Relaxed structures from a DFT study of SiH2(NHtBu)2 adsorbed on bare Cu(111)

They can include metastable forms and reference structures, such as a clean host or a free molecule. Learned potentials proposed many of the starting structures, and made any amorphous part.

A slab (C8Cu108H22N2Si), relaxed in r2SCAN+rVV10 with the first 54 atoms held:
141
Lattice="13.0813 0 0 -6.5407 11.3288 0 0 0 30" pbc="T T F"
Cu 2.907 0 5
Cu 7.267 0 5
Cu 11.628 0 5
Cu 0.727 1.259 5
Cu 5.087 1.259 5
Cu 9.448 1.259 5
Cu -1.454 2.518 5
Cu 2.907 2.518 5
Cu 7.267 2.518 5
Cu 0.727 3.776 5
Cu 5.087 3.776 5
Cu 9.448 3.776 5
Cu -1.454 5.035 5
Cu 2.907 5.035 5
Cu 7.267 5.035 5
Cu -3.634 6.294 5
Cu 0.727 6.294 5
Cu 5.087 6.294 5
Cu -1.454 7.553 5
Cu 2.907 7.553 5
Cu 7.267 7.553 5
Cu -3.634 8.811 5
Cu 0.727 8.811 5
Cu 5.087 8.811 5
Cu -5.814 10.07 5
Cu -1.454 10.07 5
Cu 2.907 10.07 5
Cu 1.454 0 7.056
Cu 5.814 0 7.056
Cu 10.174 0 7.056
Cu -0.727 1.259 7.056
Cu 3.634 1.259 7.056
Cu 7.994 1.259 7.056
Cu 1.454 2.518 7.056
Cu 5.814 2.518 7.056
Cu 10.174 2.518 7.056
Cu -0.727 3.776 7.056
Cu 3.634 3.776 7.056
Cu 7.994 3.776 7.056
Cu -2.907 5.035 7.056
Cu 1.454 5.035 7.056
Cu 5.814 5.035 7.056
Cu -0.727 6.294 7.056
Cu 3.634 6.294 7.056
Cu 7.994 6.294 7.056
Cu -2.907 7.553 7.056
Cu 1.454 7.553 7.056
Cu 5.814 7.553 7.056
Cu -5.087 8.811 7.056
Cu -0.727 8.811 7.056
Cu 3.634 8.811 7.056
Cu -2.907 10.07 7.056
Cu 1.454 10.07 7.056
Cu 5.814 10.07 7.056
Cu 2.172 1.248 9.097
Cu 6.526 1.234 9.088
Cu 10.884 1.25 9.092
Cu -0.004 2.508 9.087
Cu 4.353 2.502 9.097
Cu 8.716 2.507 9.102
Cu 2.178 3.767 9.092
Cu 6.538 3.761 9.095
Cu 10.896 3.778 9.141
Cu -0.027 5.022 9.132
Cu 4.361 5.024 9.095
Cu 8.724 5.022 9.133
Cu 2.179 6.28 9.091
Cu 6.537 6.286 9.096
Cu -0.005 7.538 9.092
Cu 4.355 7.544 9.095
Cu 8.716 7.535 9.108
Cu -2.195 8.796 9.096
Cu 2.172 8.797 9.095
Cu 6.529 8.809 9.09
Cu -4.375 10.065 9.093
Cu -0.013 10.052 9.095
Cu 4.349 10.061 9.099
Cu -2.193 11.313 9.096
Cu 2.164 11.309 9.094
Cu 6.529 11.322 9.097
Cu -2.187 6.266 9.152
Cu 0.727 1.232 11.142
Cu 5.065 1.236 11.137
Cu 9.436 1.213 11.125
Cu 2.903 2.495 11.138
Cu 7.217 2.471 11.108
Cu 11.652 2.452 11.101
Cu 0.744 3.733 11.119
Cu 5.063 3.756 11.133
Cu 2.903 5.016 11.128
Cu 7.21 5.023 11.127
Cu 0.747 6.295 11.115
Cu 5.062 6.283 11.138
Cu 2.903 7.542 11.134
Cu -1.433 7.585 11.111
Cu 7.212 7.564 11.12
Cu -3.647 8.824 11.125
Cu 0.729 8.808 11.136
Cu 5.065 8.8 11.139
Cu -1.463 10.071 11.139
Cu 2.894 10.051 11.139
Cu 7.252 10.06 11.136
Cu -3.646 11.315 11.138
Cu 0.711 11.306 11.138
Cu 5.078 11.298 11.14
Cu 9.409 3.719 11.166
Cu 9.404 6.317 11.187
Cu -1.399 5.026 11.3
H 9.492 3.397 12.755
H -3.521 6.593 12.788
Si 9.586 4.996 13.126
H 0.802 5.93 13.413
N -1.758 4.869 13.488
H -1.15 7.529 13.533
H -1.497 3.886 13.566
H 6.293 3.519 13.66
H 8.381 2.327 14.284
H 0.742 4.373 14.253
N 8.387 5.133 14.336
C 0.478 5.432 14.336
H 7.939 6.042 14.352
C -1.371 7.096 14.516
H 5.717 4.907 14.589
C -1.018 5.617 14.556
C 6.255 3.958 14.663
H -2.425 7.273 14.741
C 8.41 2.838 15.248
C 7.672 4.173 15.201
H 1.042 5.867 15.163
H 5.686 3.286 15.309
H -0.77 7.631 15.254
H 9.453 2.972 15.544
C -1.407 5.025 15.915
H 7.932 2.186 15.98
H -1.147 3.964 15.964
H -2.479 5.131 16.083
C 7.596 4.772 16.608
H 7.104 5.748 16.582
H -0.876 5.54 16.718
H 8.593 4.903 17.031
H 7.021 4.123 17.271

A slab (C8Cu108H22N2Si), relaxed in r2SCAN+rVV10 with the first 54 atoms held:
141
Lattice="13.0813 0 0 -6.5407 11.3288 0 0 0 30" pbc="T T F"
Cu 2.907 0 5
Cu 7.267 0 5
Cu 11.628 0 5
Cu 0.727 1.259 5
Cu 5.087 1.259 5
Cu 9.448 1.259 5
Cu -1.454 2.518 5
Cu 2.907 2.518 5
Cu 7.267 2.518 5
Cu 0.727 3.776 5
Cu 5.087 3.776 5
Cu 9.448 3.776 5
Cu -1.454 5.035 5
Cu 2.907 5.035 5
Cu 7.267 5.035 5
Cu -3.634 6.294 5
Cu 0.727 6.294 5
Cu 5.087 6.294 5
Cu -1.454 7.553 5
Cu 2.907 7.553 5
Cu 7.267 7.553 5
Cu -3.634 8.811 5
Cu 0.727 8.811 5
Cu 5.087 8.811 5
Cu -5.814 10.07 5
Cu -1.454 10.07 5
Cu 2.907 10.07 5
Cu 1.454 0 7.056
Cu 5.814 0 7.056
Cu 10.174 0 7.056
Cu -0.727 1.259 7.056
Cu 3.634 1.259 7.056
Cu 7.994 1.259 7.056
Cu 1.454 2.518 7.056
Cu 5.814 2.518 7.056
Cu 10.174 2.518 7.056
Cu -0.727 3.776 7.056
Cu 3.634 3.776 7.056
Cu 7.994 3.776 7.056
Cu -2.907 5.035 7.056
Cu 1.454 5.035 7.056
Cu 5.814 5.035 7.056
Cu -0.727 6.294 7.056
Cu 3.634 6.294 7.056
Cu 7.994 6.294 7.056
Cu -2.907 7.553 7.056
Cu 1.454 7.553 7.056
Cu 5.814 7.553 7.056
Cu -5.087 8.811 7.056
Cu -0.727 8.811 7.056
Cu 3.634 8.811 7.056
Cu -2.907 10.07 7.056
Cu 1.454 10.07 7.056
Cu 5.814 10.07 7.056
Cu 2.172 1.245 9.098
Cu 10.891 1.24 9.092
Cu 6.529 1.251 9.094
Cu -0.012 2.501 9.089
Cu 4.352 2.507 9.097
Cu 8.712 2.504 9.094
Cu 2.171 3.76 9.084
Cu 6.533 3.766 9.098
Cu 10.893 3.76 9.089
Cu 0.003 5.037 9.131
Cu 4.356 5.025 9.088
Cu 8.713 5.021 9.097
Cu -2.189 6.283 9.093
Cu 6.537 6.283 9.095
Cu 0.001 7.517 9.137
Cu 4.343 7.537 9.114
Cu 8.715 7.542 9.098
Cu -2.187 8.798 9.093
Cu 2.178 8.79 9.115
Cu 6.537 8.797 9.094
Cu -4.367 10.057 9.098
Cu -0.011 10.059 9.086
Cu 4.356 10.056 9.095
Cu -2.19 11.319 9.097
Cu 2.169 11.318 9.09
Cu 6.533 11.313 9.095
Cu 2.158 6.29 9.157
Cu 0.716 1.23 11.135
Cu 5.072 1.24 11.134
Cu 9.436 1.249 11.134
Cu 2.897 2.487 11.14
Cu 7.256 2.5 11.135
Cu 11.61 2.492 11.121
Cu 0.722 3.732 11.107
Cu 5.085 3.748 11.142
Cu 9.43 3.754 11.135
Cu -1.491 5.008 11.108
Cu 2.921 4.975 11.095
Cu 7.26 5.013 11.14
Cu 5.092 6.26 11.126
Cu 9.426 6.275 11.131
Cu -1.485 7.542 11.131
Cu 7.257 7.534 11.136
Cu -3.65 8.795 11.14
Cu 0.7 8.818 11.108
Cu 5.097 8.807 11.126
Cu -1.476 10.054 11.13
Cu 2.904 10.082 11.114
Cu 7.261 10.053 11.139
Cu -3.646 11.309 11.139
Cu 0.71 11.322 11.118
Cu 5.081 11.316 11.138
Cu 2.911 7.545 11.2
Cu 0.692 6.264 11.336
H 3.096 7.585 12.922
H -0.414 3.871 13.336
H 1.771 5.351 13.41
H -1.618 6.091 13.462
H 0.195 8.963 13.545
H 6.755 0.067 13.601
N 1.103 6.091 13.641
H 2.678 10.941 13.694
Si 2.012 7.545 14.017
N 0.969 8.868 14.196
H 0.92 3.513 14.447
C -0.035 4.037 14.352
C -1.227 6.229 14.477
C 0.113 5.525 14.637
H -1.139 7.3 14.668
C 2.58 10.666 14.75
C 0.122 11.1 14.652
H -0.88 10.688 14.802
H -0.745 3.586 15.046
H 3.369 9.947 14.989
C 1.193 10.081 15.022
H -1.954 5.81 15.176
H 2.848 7.463 15.24
H 6.763 0.671 15.261
H 9.29 0.233 15.351
C 0.622 5.708 16.071
H 1.602 5.245 16.205
H 0.694 6.764 16.338
C 1.06 9.716 16.503
H 0.07 9.301 16.704
H -0.076 5.239 16.767
H 1.812 8.98 16.796
H 1.198 10.602 17.126

A slab (C8Cu108H22N2Si), relaxed in rev-vdW-DF2 with the first 54 atoms held:
141
Lattice="13.2553 0 0 -6.6277 11.4794 0 0 0 30.399" pbc="T T F"
Cu 2.946 0 5.066
Cu 7.364 0 5.066
Cu 11.783 0 5.066
Cu 0.737 1.276 5.066
Cu 5.155 1.276 5.066
Cu 9.574 1.276 5.066
Cu -1.473 2.551 5.066
Cu 2.946 2.551 5.066
Cu 7.364 2.551 5.066
Cu 0.737 3.826 5.066
Cu 5.155 3.826 5.066
Cu 9.574 3.826 5.066
Cu -1.473 5.102 5.066
Cu 2.946 5.102 5.066
Cu 7.364 5.102 5.066
Cu -3.682 6.378 5.066
Cu 0.737 6.378 5.066
Cu 5.155 6.378 5.066
Cu -1.473 7.654 5.066
Cu 2.946 7.654 5.066
Cu 7.364 7.654 5.066
Cu -3.682 8.928 5.066
Cu 0.737 8.928 5.066
Cu 5.155 8.928 5.066
Cu -5.891 10.204 5.066
Cu -1.473 10.204 5.066
Cu 2.946 10.204 5.066
Cu 1.473 0 7.15
Cu 5.891 0 7.15
Cu 10.309 0 7.15
Cu -0.737 1.276 7.15
Cu 3.682 1.276 7.15
Cu 8.1 1.276 7.15
Cu 1.473 2.551 7.15
Cu 5.891 2.551 7.15
Cu 10.309 2.551 7.15
Cu -0.737 3.826 7.15
Cu 3.682 3.826 7.15
Cu 8.1 3.826 7.15
Cu -2.946 5.102 7.15
Cu 1.473 5.102 7.15
Cu 5.891 5.102 7.15
Cu -0.737 6.378 7.15
Cu 3.682 6.378 7.15
Cu 8.1 6.378 7.15
Cu -2.946 7.654 7.15
Cu 1.473 7.654 7.15
Cu 5.891 7.654 7.15
Cu -5.155 8.928 7.15
Cu -0.737 8.928 7.15
Cu 3.682 8.928 7.15
Cu -2.946 10.204 7.15
Cu 1.473 10.204 7.15
Cu 5.891 10.204 7.15
Cu 6.611 1.246 9.206
Cu 2.199 1.261 9.216
Cu 11.028 1.263 9.21
Cu -0.007 2.537 9.205
Cu 4.409 2.531 9.215
Cu 8.831 2.538 9.222
Cu 2.204 3.813 9.21
Cu 6.623 3.807 9.211
Cu 4.416 5.087 9.214
Cu 2.206 6.36 9.208
Cu 6.622 6.366 9.213
Cu -0.007 7.635 9.208
Cu 4.411 7.641 9.215
Cu 8.831 7.63 9.23
Cu -2.226 8.91 9.213
Cu 2.199 8.911 9.214
Cu 6.615 8.922 9.209
Cu -4.434 10.195 9.212
Cu -0.015 10.183 9.216
Cu 4.405 10.191 9.218
Cu -2.223 11.46 9.216
Cu 2.191 11.456 9.212
Cu 6.614 11.468 9.217
Cu 11.039 3.826 9.264
Cu -0.031 5.085 9.25
Cu 8.839 5.085 9.254
Cu -2.219 6.344 9.273
Cu 0.734 1.242 11.293
Cu 5.13 1.247 11.289
Cu 9.56 1.224 11.27
Cu 2.938 2.523 11.287
Cu 7.31 2.499 11.254
Cu 11.804 2.479 11.251
Cu 0.749 3.778 11.265
Cu 5.128 3.799 11.28
Cu 9.534 3.766 11.311
Cu 2.938 5.077 11.277
Cu 7.301 5.081 11.272
Cu 0.753 6.373 11.259
Cu 5.126 6.36 11.287
Cu 9.528 6.391 11.336
Cu 2.938 7.635 11.284
Cu -1.456 7.678 11.255
Cu 7.308 7.656 11.268
Cu -3.698 8.932 11.274
Cu 0.736 8.917 11.286
Cu 5.13 8.911 11.289
Cu -1.486 10.197 11.29
Cu 2.93 10.178 11.288
Cu 7.346 10.187 11.287
Cu 5.143 11.442 11.29
Cu -3.698 11.458 11.288
Cu 0.718 11.451 11.288
Cu -1.42 5.088 11.455
H 9.609 3.471 12.938
H -3.583 6.633 12.98
Si 9.698 5.05 13.325
H 0.785 5.887 13.61
N -1.808 4.922 13.683
H -1.122 7.576 13.702
H -1.546 3.928 13.751
H 6.083 4.006 13.881
H 8.02 2.431 14.131
H 0.68 4.359 14.521
N 8.457 5.179 14.508
C 0.439 5.435 14.555
H 8.073 6.124 14.583
C -1.374 7.158 14.693
C -1.06 5.664 14.754
C 6.207 4.302 14.936
H -2.435 7.367 14.895
H 5.822 5.329 15.044
C 8.199 2.797 15.153
C 7.687 4.226 15.342
H 9.278 2.721 15.369
H 1.009 5.892 15.378
H -0.772 7.691 15.443
H 5.591 3.637 15.56
H 7.67 2.126 15.845
C -1.482 5.099 16.121
H -1.277 4.018 16.177
H -2.555 5.261 16.29
C 7.829 4.634 16.818
H -0.923 5.593 16.929
H 7.521 5.682 16.962
H 8.868 4.529 17.158
H 7.192 4.003 17.455

A slab (C8Cu108H22N2Si), relaxed in vdW-DF2 with the first 54 atoms held:
141
Lattice="13.7917 0 0 -6.8958 11.9439 0 0 0 31.629" pbc="T T F"
Cu 3.065 0 5.271
Cu 7.662 0 5.271
Cu 12.259 0 5.271
Cu 0.766 1.327 5.271
Cu 5.363 1.327 5.271
Cu 9.961 1.327 5.271
Cu -1.533 2.655 5.271
Cu 3.065 2.655 5.271
Cu 7.662 2.655 5.271
Cu 0.767 3.981 5.271
Cu 5.363 3.981 5.271
Cu 9.961 3.981 5.271
Cu -1.533 5.308 5.271
Cu 3.065 5.308 5.271
Cu 7.662 5.308 5.271
Cu -3.831 6.636 5.271
Cu 0.766 6.636 5.271
Cu 5.363 6.636 5.271
Cu -1.533 7.963 5.271
Cu 3.065 7.963 5.271
Cu 7.662 7.963 5.271
Cu -3.831 9.289 5.271
Cu 0.767 9.289 5.271
Cu 5.363 9.289 5.271
Cu -6.13 10.617 5.271
Cu -1.533 10.617 5.271
Cu 3.065 10.617 5.271
Cu 1.533 0 7.439
Cu 6.13 0 7.439
Cu 10.726 0 7.439
Cu -0.766 1.327 7.439
Cu 3.831 1.327 7.439
Cu 8.428 1.327 7.439
Cu 1.533 2.655 7.439
Cu 6.13 2.655 7.439
Cu 10.726 2.655 7.439
Cu -0.766 3.981 7.439
Cu 3.831 3.981 7.439
Cu 8.428 3.981 7.439
Cu -3.065 5.308 7.439
Cu 1.533 5.308 7.439
Cu 6.13 5.308 7.439
Cu -0.767 6.636 7.439
Cu 3.831 6.636 7.439
Cu 8.428 6.636 7.439
Cu -3.065 7.963 7.439
Cu 1.533 7.963 7.439
Cu 6.13 7.963 7.439
Cu -5.363 9.289 7.439
Cu -0.767 9.289 7.439
Cu 3.831 9.289 7.439
Cu -3.065 10.617 7.439
Cu 1.533 10.617 7.439
Cu 6.13 10.617 7.439
Cu 2.284 1.299 9.59
Cu 6.879 1.294 9.582
Cu 11.476 1.295 9.578
Cu -0.011 2.626 9.576
Cu 4.582 2.626 9.59
Cu 9.183 2.636 9.608
Cu 2.288 3.954 9.586
Cu 6.878 3.953 9.585
Cu 11.467 3.956 9.608
Cu -0.014 5.28 9.586
Cu 4.583 5.282 9.588
Cu 9.182 5.274 9.606
Cu -2.313 6.609 9.589
Cu 2.284 6.608 9.588
Cu 6.878 6.614 9.582
Cu -0.017 7.936 9.589
Cu 4.58 7.936 9.59
Cu 9.174 7.941 9.581
Cu -2.316 9.262 9.59
Cu 2.281 9.261 9.59
Cu 6.877 9.265 9.59
Cu -4.614 10.591 9.59
Cu -0.019 10.585 9.589
Cu 4.579 10.589 9.59
Cu -2.316 11.915 9.59
Cu 2.278 11.912 9.582
Cu 6.88 11.917 9.589
Cu 9.941 1.268 11.726
Cu 7.618 2.604 11.73
Cu 12.254 2.594 11.714
Cu 0.748 3.933 11.734
Cu -1.54 5.28 11.742
Cu 3.041 5.266 11.748
Cu 7.614 5.277 11.727
Cu 0.748 6.599 11.746
Cu 9.935 6.623 11.725
Cu 7.634 7.926 11.748
Cu 0.741 11.899 11.746
Cu 0.746 1.283 11.754
Cu 5.334 1.282 11.751
Cu 3.042 2.612 11.752
Cu 5.334 3.94 11.752
Cu 9.931 3.944 11.809
Cu 5.333 6.598 11.751
Cu -1.554 7.928 11.754
Cu 3.039 7.922 11.752
Cu 0.742 9.249 11.756
Cu 5.338 9.25 11.752
Cu -3.856 9.257 11.752
Cu -1.556 10.576 11.754
Cu 3.039 10.57 11.752
Cu 7.637 10.576 11.752
Cu -3.855 11.903 11.751
Cu 5.341 11.898 11.752
H 9.884 3.996 13.787
H -1.457 3.629 14.447
H 10.172 1.506 14.623
H 7.671 2.129 14.687
H 0.868 4.162 14.837
H 0.374 5.862 14.864
N -1.82 4.279 15.14
Si 10.247 4.421 15.193
H 9.818 5.814 15.428
C 0.52 4.973 15.485
H 9.858 0.169 15.723
C 10.105 1.232 15.681
C 7.643 1.812 15.733
H 7.366 0.754 15.76
H 11.086 1.376 16.138
H 6.859 2.384 16.238
C -0.799 4.582 16.193
H 1.306 5.182 16.215
C 9.018 2.051 16.413
N 9.355 3.509 16.367
H -1.478 6.646 16.44
H -0.231 2.488 16.48
H 8.682 4.056 16.896
C -0.56 3.336 17.087
C -1.289 5.765 17.057
H -1.479 3.053 17.605
H -2.207 5.514 17.595
H 0.213 3.536 17.836
H -0.53 6.02 17.8
C 8.953 1.616 17.896
H 8.681 0.561 17.981
H 9.921 1.767 18.381
H 8.205 2.202 18.437
